Relaxed structures: Cmcm TaB(010) on Cmcm VB(001)

5 cells of TaB(010) on 4 of VB(001), with [001] along [100]; the film is strained by −2.2% and −3.8% in the plane and +2.0% along its normal. The learned potential PET-MAD placed the film on the substrate, for up to three pairs of terminations. DFT then relaxed up to 6 Å on each side of the interface, with the rest of the substrate held and the rest of the film rigid, and the same atoms of each slab alone.

The interface (62 B, 30 Ta and 32 V atoms), relaxed in r2SCAN+rVV10:
124
Lattice="3.0308 0 0 0 15.9985 0 0 0 38.4" pbc="T T F"
B 1.517 0.426 7.361
V 1.516 2.871 7.357
B 0.001 4.425 7.361
V 0 6.871 7.357
B 1.517 8.425 7.361
V 1.516 10.87 7.357
B 0.001 12.424 7.361
V 0 14.87 7.357
V 0.001 1.177 8.754
B 0.001 3.465 8.799
V 1.516 5.177 8.754
B 1.516 7.465 8.799
V 0.001 9.177 8.754
B 0.001 11.465 8.799
V 1.516 13.176 8.754
B 1.516 15.464 8.799
B 1.516 0.495 10.271
V 1.516 2.815 10.278
B 0.001 4.495 10.271
V 0 6.815 10.278
B 1.516 8.494 10.271
V 1.516 10.814 10.278
B 0.001 12.494 10.271
V 0 14.814 10.278
V 0.001 1.176 11.745
B 0 3.492 11.748
V 1.516 5.176 11.745
B 1.516 7.491 11.748
V 0.001 9.175 11.745
B 0 11.491 11.748
V 1.516 13.175 11.745
B 1.516 15.49 11.748
B 1.516 0.502 13.235
V 1.516 2.817 13.244
B 0 4.499 13.229
V 0 6.819 13.245
B 1.516 8.493 13.232
V 1.516 10.812 13.187
B 0 12.505 13.191
V 0 14.826 13.231
B 0 11.503 14.623
V 0 1.177 14.72
B 0 3.507 14.721
V 1.516 5.185 14.704
B 1.516 7.494 14.748
V 0 9.164 14.686
V 1.516 13.188 14.655
B 1.516 15.493 14.724
V 1.516 10.821 16.053
B 0 12.511 16.083
B 1.516 0.478 16.208
V 1.516 2.832 16.209
B 0 4.533 16.187
B 1.516 8.541 16.239
V 0 14.797 16.237
V 0 6.88 16.252
B 0 11.486 17.424
V 1.515 5.19 17.619
V 0 9.325 17.621
V 1.516 13.056 17.584
V 0 1.128 17.661
B 1.516 15.45 17.729
B 0 3.5 17.798
B 1.515 7.513 17.884
B 1.515 3.157 18.588
B 1.516 0.381 19.228
B 1.515 9.626 19.315
B 1.515 6.372 19.375
Ta 0 14.665 19.505
B 1.515 12.983 19.616
Ta 0 11.338 19.658
Ta 0 4.757 19.89
Ta 0 7.97 19.876
Ta 0 1.869 20.093
Ta 1.515 9.698 21.73
Ta 1.515 0.108 21.759
Ta 1.515 6.464 21.812
Ta 1.515 12.959 21.805
Ta 1.515 3.317 21.92
B 0 8.111 22.534
B 0 11.321 22.543
B 0 1.689 22.617
B 0 4.922 22.631
B 0 14.521 22.621
B 1.515 1.689 23.628
B 1.515 8.121 23.564
B 1.515 11.317 23.555
B 1.515 14.52 23.599
B 1.515 4.932 23.655
Ta 0 9.722 24.347
Ta 0 0.102 24.383
Ta 0 3.311 24.406
Ta 0 6.535 24.39
Ta 0 12.907 24.379
Ta 1.515 1.715 26.224
Ta 1.515 4.915 26.224
Ta 1.515 8.115 26.224
Ta 1.515 11.315 26.224
Ta 1.515 14.514 26.224
B 3.031 0.116 26.986
B 3.031 3.315 26.986
B 3.031 6.515 26.986
B 3.031 9.715 26.986
B 3.031 12.914 26.986
B 1.515 0.115 28.027
B 1.515 3.315 28.027
B 1.515 6.514 28.027
B 1.515 9.714 28.027
B 1.515 12.914 28.027
Ta 0 1.715 28.754
Ta 0 4.914 28.754
Ta 0 8.114 28.754
Ta 0 11.314 28.754
Ta 0 14.514 28.754
Ta 1.52 0.115 30.664
Ta 1.52 3.315 30.664
Ta 1.52 6.514 30.664
Ta 1.52 9.714 30.664
Ta 1.52 12.914 30.664
B 0.005 1.715 31.097
B 0.005 4.914 31.097
B 0.005 8.114 31.097
B 0.005 11.314 31.097
B 0.005 14.513 31.097

The strained slab of Cmcm TaB(010) alone (30 B and 30 Ta atoms), relaxed in r2SCAN+rVV10:
60
Lattice="3.0308 0 0 0 15.9985 0 0 0 25.6" pbc="T T F"
B 1.516 0.178 6.945
B 1.516 3.378 6.945
B 1.516 6.577 6.945
B 1.516 9.777 6.945
B 1.516 12.977 6.946
Ta 0.001 1.778 7.404
Ta 0.001 4.978 7.404
Ta 0.001 8.177 7.404
Ta 0.001 11.377 7.403
Ta 0.001 14.577 7.404
Ta 1.515 0.178 9.337
Ta 1.515 3.378 9.337
Ta 1.515 6.577 9.337
Ta 1.515 9.777 9.337
Ta 1.515 12.977 9.337
B 0 1.778 10.061
B 0 4.978 10.061
B 0 8.177 10.061
B 0 11.377 10.061
B 0 14.577 10.061
B 1.515 1.778 11.115
B 1.515 4.978 11.115
B 1.515 8.177 11.115
B 1.515 11.377 11.115
B 1.515 14.577 11.115
Ta 0 0.178 11.888
Ta 0 3.378 11.888
Ta 0 6.577 11.888
Ta 0 9.777 11.888
Ta 0 12.977 11.888
Ta 1.516 1.778 13.722
Ta 1.516 4.978 13.722
Ta 1.516 8.178 13.722
Ta 1.516 11.377 13.722
Ta 1.516 14.577 13.722
B 0 0.178 14.483
B 0 3.378 14.483
B 0 6.578 14.483
B 0 9.777 14.483
B 0 12.977 14.483
B 1.515 0.178 15.525
B 1.515 3.377 15.525
B 1.515 6.577 15.525
B 1.515 9.777 15.525
B 1.515 12.976 15.525
Ta 0 1.778 16.252
Ta 0 4.977 16.252
Ta 0 8.177 16.252
Ta 0 11.377 16.252
Ta 0 14.576 16.252
Ta 1.52 0.178 18.162
Ta 1.52 3.377 18.162
Ta 1.52 6.577 18.162
Ta 1.52 9.777 18.162
Ta 1.52 12.977 18.162
B 0.005 1.777 18.595
B 0.005 4.977 18.595
B 0.005 8.177 18.595
B 0.005 11.376 18.595
B 0.005 14.576 18.595

The interface (62 B, 30 Ta and 32 V atoms), relaxed in r2SCAN+rVV10:
124
Lattice="3.0308 0 0 0 15.9985 0 0 0 38.4" pbc="T T F"
B 1.517 0.426 7.329
V 1.516 2.871 7.325
B 0.001 4.425 7.329
V 0 6.871 7.325
B 1.517 8.425 7.329
V 1.516 10.87 7.325
B 0.001 12.424 7.329
V 0 14.87 7.325
V 0.001 1.177 8.722
V 1.516 5.177 8.722
V 0.001 9.177 8.722
V 1.516 13.176 8.722
B 0.001 3.465 8.767
B 1.516 7.465 8.767
B 0.001 11.465 8.767
B 1.516 15.464 8.767
B 1.516 0.495 10.238
V 1.516 2.815 10.246
B 0.001 4.495 10.238
V 0 6.815 10.246
B 1.516 8.494 10.238
V 1.516 10.814 10.246
B 0.001 12.494 10.238
V 0 14.814 10.246
V 0.001 1.176 11.713
B 0 3.492 11.716
V 1.516 5.176 11.713
B 1.516 7.491 11.716
V 0.001 9.175 11.713
B 0 11.491 11.716
V 1.516 13.175 11.713
B 1.516 15.49 11.716
B 1.517 0.502 13.171
V 1.526 2.813 13.194
B 0.01 4.491 13.194
V 0.002 6.815 13.226
B 1.514 8.493 13.222
V 1.521 10.806 13.198
B 0.01 12.482 13.176
V 0.003 14.809 13.166
V 3.03 1.166 14.644
V 1.536 13.174 14.62
B 1.525 15.498 14.617
B 0.015 3.465 14.671
V 1.534 5.159 14.677
B 1.513 7.494 14.733
V 3.025 9.169 14.71
B 0.009 11.482 14.666
B 1.503 0.518 16.113
B 0.055 4.418 16.143
B 0.051 12.533 16.104
V 0.022 14.818 16.074
V 1.544 2.746 16.182
V 1.522 10.863 16.202
V 0.005 6.803 16.259
B 1.489 8.509 16.255
B 1.526 15.474 17.439
V 1.612 5.095 17.472
V 1.609 13.287 17.453
B 3.004 11.643 17.617
V 2.976 1.064 17.68
B 0.014 3.433 17.655
V 2.963 9.334 17.703
B 1.465 7.521 17.768
Ta 1.302 2.647 19.47
Ta 1.222 11.84 19.548
Ta 1.18 15.217 19.561
Ta 1.058 5.776 19.753
Ta 1.267 8.674 19.82
B 2.75 0.903 20.308
B 2.711 13.574 20.438
B 2.751 10.32 20.545
B 2.7 4.109 20.588
B 2.7 7.214 20.766
B 1.228 0.868 21.278
B 1.203 13.581 21.369
B 1.195 4.053 21.488
B 1.227 10.387 21.481
B 1.199 7.211 21.696
Ta 2.738 2.421 22.203
Ta 2.727 12.017 22.23
Ta 2.729 15.227 22.176
Ta 2.708 5.596 22.374
Ta 2.736 8.834 22.379
Ta 1.216 0.816 24.113
Ta 1.213 13.63 24.112
Ta 1.211 4 24.157
Ta 1.211 7.218 24.197
Ta 1.217 10.439 24.164
B 2.729 2.421 24.923
B 2.729 5.62 24.923
B 2.729 8.82 24.923
B 2.729 12.02 24.923
B 2.729 15.219 24.923
B 1.214 2.42 25.936
B 1.214 5.62 25.936
B 1.214 8.82 25.936
B 1.214 12.019 25.936
B 1.214 15.219 25.936
Ta 2.729 0.821 26.703
Ta 2.729 4.021 26.703
Ta 2.729 7.22 26.703
Ta 2.729 10.42 26.703
Ta 2.729 13.62 26.703
Ta 1.213 2.42 28.538
Ta 1.213 5.619 28.538
Ta 1.213 8.819 28.538
Ta 1.213 12.019 28.538
Ta 1.213 15.218 28.538
B 2.727 0.82 29.338
B 2.727 4.019 29.338
B 2.727 7.219 29.338
B 2.727 10.419 29.338
B 2.727 13.619 29.338
B 1.21 0.818 30.274
B 1.21 4.018 30.274
B 1.21 7.218 30.274
B 1.21 10.417 30.274
B 1.21 13.617 30.274
Ta 2.725 2.42 31.105
Ta 2.725 5.62 31.105
Ta 2.725 8.82 31.105
Ta 2.725 12.019 31.105
Ta 2.725 15.219 31.105

The strained slab of Cmcm TaB(010) alone (30 B and 30 Ta atoms), relaxed in r2SCAN+rVV10:
60
Lattice="3.0308 0 0 0 15.9985 0 0 0 25.6" pbc="T T F"
Ta 1.497 2.346 7.075
Ta 1.497 5.546 7.075
Ta 1.497 8.745 7.075
Ta 1.497 11.945 7.075
Ta 1.497 15.145 7.075
B 3.013 0.746 7.887
B 3.013 3.946 7.887
B 3.013 7.145 7.887
B 3.013 10.345 7.887
B 3.013 13.545 7.887
B 1.497 0.746 8.82
B 1.497 3.946 8.82
B 1.497 7.145 8.82
B 1.497 10.345 8.82
B 1.497 13.545 8.82
Ta 3.013 2.346 9.645
Ta 3.013 5.545 9.645
Ta 3.013 8.745 9.645
Ta 3.013 11.945 9.645
Ta 3.013 15.145 9.645
Ta 1.497 0.746 11.534
Ta 1.497 3.946 11.534
Ta 1.497 7.145 11.534
Ta 1.497 10.345 11.534
Ta 1.497 13.545 11.534
B 3.013 2.346 12.294
B 3.013 5.546 12.294
B 3.013 8.745 12.294
B 3.013 11.945 12.294
B 3.013 15.145 12.294
B 1.498 2.346 13.308
B 1.498 5.545 13.308
B 1.498 8.745 13.308
B 1.498 11.945 13.308
B 1.498 15.144 13.308
Ta 3.013 0.746 14.075
Ta 3.013 3.946 14.075
Ta 3.013 7.146 14.075
Ta 3.013 10.345 14.075
Ta 3.013 13.545 14.075
Ta 1.497 2.345 15.91
Ta 1.497 5.545 15.91
Ta 1.497 8.744 15.91
Ta 1.497 11.944 15.91
Ta 1.497 15.144 15.91
B 3.01 0.745 16.71
B 3.01 3.945 16.71
B 3.01 7.144 16.71
B 3.01 10.344 16.71
B 3.01 13.544 16.71
B 1.494 0.744 17.645
B 1.494 3.943 17.645
B 1.494 7.143 17.645
B 1.494 10.343 17.645
B 1.494 13.542 17.645
Ta 3.009 2.346 18.476
Ta 3.009 5.545 18.476
Ta 3.009 8.745 18.476
Ta 3.009 11.945 18.476
Ta 3.009 15.144 18.476
